Relaxed structures: Fm-3m Co2FeAl(110) on P-6m2 TaN(10-11)

2 cells of Co2FeAl(110) on 4 of TaN(10-11), with [001] along [1-210]; the film is strained by +3.9% and −3.8% in the plane and +0.0% along its normal. The learned potential PET-MAD placed the film on the substrate, for up to three pairs of terminations. DFT then relaxed up to 6 Å on each side of the interface, with the rest of the substrate held and the rest of the film rigid, and the same atoms of each slab alone.

The interface (12 Al, 24 Co, 12 Fe, 28 N and 28 Ta atoms), relaxed in r2SCAN+rVV10:
104
Lattice="-5.861 0 0 0 -7.6785 0 0 0 38.4" pbc="T T F"
N -2.931 -4.692 7.249
N -0.001 -4.692 7.249
N -4.396 -0.853 7.249
N -1.466 -0.853 7.249
Ta -4.391 -6.186 7.496
Ta -1.46 -6.186 7.496
Ta -5.856 -2.346 7.496
Ta -2.926 -2.346 7.496
N -2.93 -6.765 9.074
N 0.001 -6.765 9.074
N -4.395 -2.926 9.074
N -1.465 -2.926 9.074
Ta -5.86 -4.57 9.373
Ta -2.929 -4.57 9.373
Ta -4.394 -0.731 9.373
Ta -1.464 -0.731 9.373
N -4.396 -5.089 10.995
N -1.465 -5.089 10.995
N -2.93 -1.25 10.995
N 0 -1.25 10.995
Ta -5.86 -6.716 11.281
Ta -2.93 -6.716 11.281
Ta -4.395 -2.877 11.281
Ta -1.464 -2.877 11.281
N -4.396 -7.232 12.865
N -1.465 -7.232 12.865
N -2.93 -3.393 12.865
N 0 -3.393 12.865
Ta -4.396 -5.033 13.182
Ta -1.465 -5.033 13.182
Ta -2.93 -1.194 13.182
Ta 0 -1.194 13.182
N -5.858 -5.545 14.766
N -2.928 -5.545 14.767
N -4.399 -1.706 14.768
N -1.468 -1.706 14.768
Ta -4.394 -7.189 15.089
Ta -1.464 -7.189 15.089
Ta -2.933 -3.346 15.09
Ta -0.002 -3.346 15.09
N -1.468 -3.85 16.666
N -4.398 -3.849 16.668
N -5.86 -0.016 16.667
N -2.93 -0.014 16.671
Ta -5.835 -5.499 17.002
Ta -2.905 -5.501 17.003
Ta -4.422 -1.663 17.013
Ta -1.492 -1.66 17.013
N -4.351 -5.983 18.486
N -1.422 -5.982 18.478
N -2.98 -2.143 18.522
N -0.048 -2.141 18.508
Ta -0.04 -7.66 18.937
Ta -1.425 -3.836 18.942
Ta -2.982 -7.656 18.956
Ta -4.342 -3.834 18.957
Al -0.648 -5.77 21.14
Fe -3.517 -1.948 21.106
Al -0.592 -1.939 21.086
Fe -3.582 -5.773 21.171
Co -4.958 -0.021 21.221
Co -2.042 -0.029 21.239
Co -5.073 -3.873 21.273
Co -2.14 -3.865 21.26
Co -5.025 -1.951 23.144
Co -5.031 -5.799 23.174
Co -2.091 -5.795 23.165
Al -3.573 -3.866 23.207
Fe -0.648 -3.87 23.204
Co -2.071 -1.955 23.152
Al -3.538 -0.039 23.193
Fe -0.603 -0.033 23.189
Fe -3.555 -1.953 25.147
Fe -3.555 -5.795 25.155
Al -0.628 -5.793 25.159
Co -5.021 -3.874 25.164
Co -2.098 -3.873 25.166
Al -0.621 -1.953 25.152
Co -5.014 -0.035 25.161
Co -2.088 -0.036 25.159
Co -5.021 -5.793 27.136
Co -2.09 -5.793 27.136
Al -3.556 -3.874 27.136
Fe -0.625 -3.874 27.136
Co -5.021 -1.954 27.136
Co -2.09 -1.954 27.136
Al -3.556 -0.034 27.136
Fe -0.625 -0.034 27.136
Fe -3.556 -5.793 29.13
Al -0.625 -5.793 29.13
Co -5.021 -3.874 29.13
Co -2.09 -3.874 29.13
Fe -3.556 -1.954 29.13
Al -0.625 -1.954 29.13
Co -5.021 -0.034 29.13
Co -2.09 -0.034 29.13
Co -5.021 -5.793 31.125
Co -2.09 -5.793 31.125
Al -3.556 -3.874 31.125
Fe -0.625 -3.874 31.125
Co -5.021 -1.954 31.125
Co -2.09 -1.954 31.125
Al -3.556 -0.034 31.125
Fe -0.625 -0.034 31.125

The strained slab of Fm-3m Co2FeAl(110) alone (12 Al, 24 Co and 12 Fe atoms), relaxed in r2SCAN+rVV10:
48
Lattice="-5.861 0 0 0 -7.6785 0 0 0 23.04" pbc="T T F"
Al -0.63 -5.77 6.511
Al -0.63 -1.931 6.511
Fe -3.561 -5.77 6.65
Co -5.011 -3.85 6.578
Co -2.111 -3.85 6.578
Fe -3.561 -1.931 6.65
Co -5.011 -0.011 6.578
Co -2.111 -0.011 6.578
Co -5.032 -5.77 8.546
Co -2.089 -5.77 8.546
Fe -0.63 -3.85 8.526
Co -5.032 -1.931 8.546
Co -2.089 -1.931 8.546
Fe -0.63 -0.011 8.526
Al -3.561 -3.85 8.576
Al -3.561 -0.011 8.576
Fe -3.561 -5.77 10.539
Al -0.63 -5.77 10.54
Co -5.028 -3.85 10.537
Co -2.094 -3.85 10.537
Fe -3.561 -1.931 10.539
Al -0.63 -1.931 10.54
Co -5.028 -0.011 10.537
Co -2.094 -0.011 10.537
Co -5.026 -5.77 12.517
Co -2.095 -5.77 12.517
Al -3.561 -3.85 12.517
Fe -0.63 -3.85 12.517
Co -5.026 -1.931 12.517
Co -2.095 -1.931 12.517
Al -3.561 -0.011 12.517
Fe -0.63 -0.011 12.517
Fe -3.561 -5.77 14.512
Al -0.63 -5.77 14.512
Co -5.026 -3.85 14.512
Co -2.095 -3.85 14.512
Fe -3.561 -1.931 14.512
Al -0.63 -1.931 14.512
Co -5.026 -0.011 14.512
Co -2.095 -0.011 14.512
Co -5.026 -5.77 16.507
Co -2.095 -5.77 16.507
Al -3.561 -3.85 16.507
Fe -0.63 -3.85 16.507
Co -5.026 -1.931 16.507
Co -2.095 -1.931 16.507
Al -3.561 -0.011 16.507
Fe -0.63 -0.011 16.507
